Computed properties of FrScO2 (P63/mmc)

This crystal was modelled from FrYO2 (P63/mmc; itself a constructed crystal) by replacing Y by Sc.

How was it computed?
We optimised the atoms and lattice with plane-wave r2SCAN, keeping the symmetry. For comparison we relaxed it with the hybrid HSE06, PBEsol and the hybrid HSE03+SOC.

Computing times, on virtual CPUs of a shared AMD EPYC server
Method | k-points | One run
r2SCAN | 9×9×2 | 25 s on 1 CPU
PBEsol | 9×9×2 | 20 s on 1 CPU
r2SCAN+D3(BJ)-ATM | 9×9×2 | 19 s on 1 CPU
HSE06 | 7×7×2 | 49 s on 2 CPUs
HSE03+SOC | 7×7×2 | 2.4 min on 8 CPUs
One run is the wall time to compute the 8-atom cell from scratch, at fixed geometry with those k-points, plus any analysis of its bands, orbitals and charges, which differs between methods. Semilocal runs correct the energies, forces and stresses of HSE06 and HSE03+SOC for a coarse k-mesh, and a single run's time leaves them out.

HSE03 is the screened hybrid HSE with about the range that was first printed for it, which is shorter than HSE06's. The HSE06 k-mesh is coarse, which can put its gap about 0.05 eV off.

What does the calculation predict?
Property | r2SCAN | HSE06 | PBEsol | HSE03+SOC
Band gap (eV) | 2.84 | 3.63 | 2.26 | 3.33
Formation energy (eV/atom) | −2.666 | −2.503 | −2.521 | n/a
Volume per atom (Å³) | 16.99 | 16.83 | 16.49 | 16.83
Mean static permittivity | 33.0 | n/a | 33.5 | n/a
Bulk modulus (GPa) | n/a | 99 | 101 | n/a
Harmonic-mean electron mass (m_e) | 0.405 | 0.369 | 0.387 | n/a

In r2SCAN the gap is indirect; the valence edge is mainly O p; the conduction edge is mainly Fr d, Sc d and Fr s.

What is known of its stability?
At 0 K, r2SCAN finds no imaginary vibration at the zone centre, though the machine-learned potential PET-MAD-S 1.6 finds a vibration that is very soft or unstable.

Where are the atoms?
data_FrScO2
_symmetry_space_group_name_H-M 'P63/mmc'
_symmetry_Int_Tables_number 194
_cell_length_a 3.393
_cell_length_b 3.393
_cell_length_c 13.638
_cell_angle_alpha 90
_cell_angle_beta 90
_cell_angle_gamma 120
loop_
_atom_site_label
_atom_site_fract_x
_atom_site_fract_y
_atom_site_fract_z
O1 0.6667 0.3333 0.0755
Sc1 0 0 0
Fr1 0.3333 0.6667 0.25

Sc has 6 O at 2.21 Å.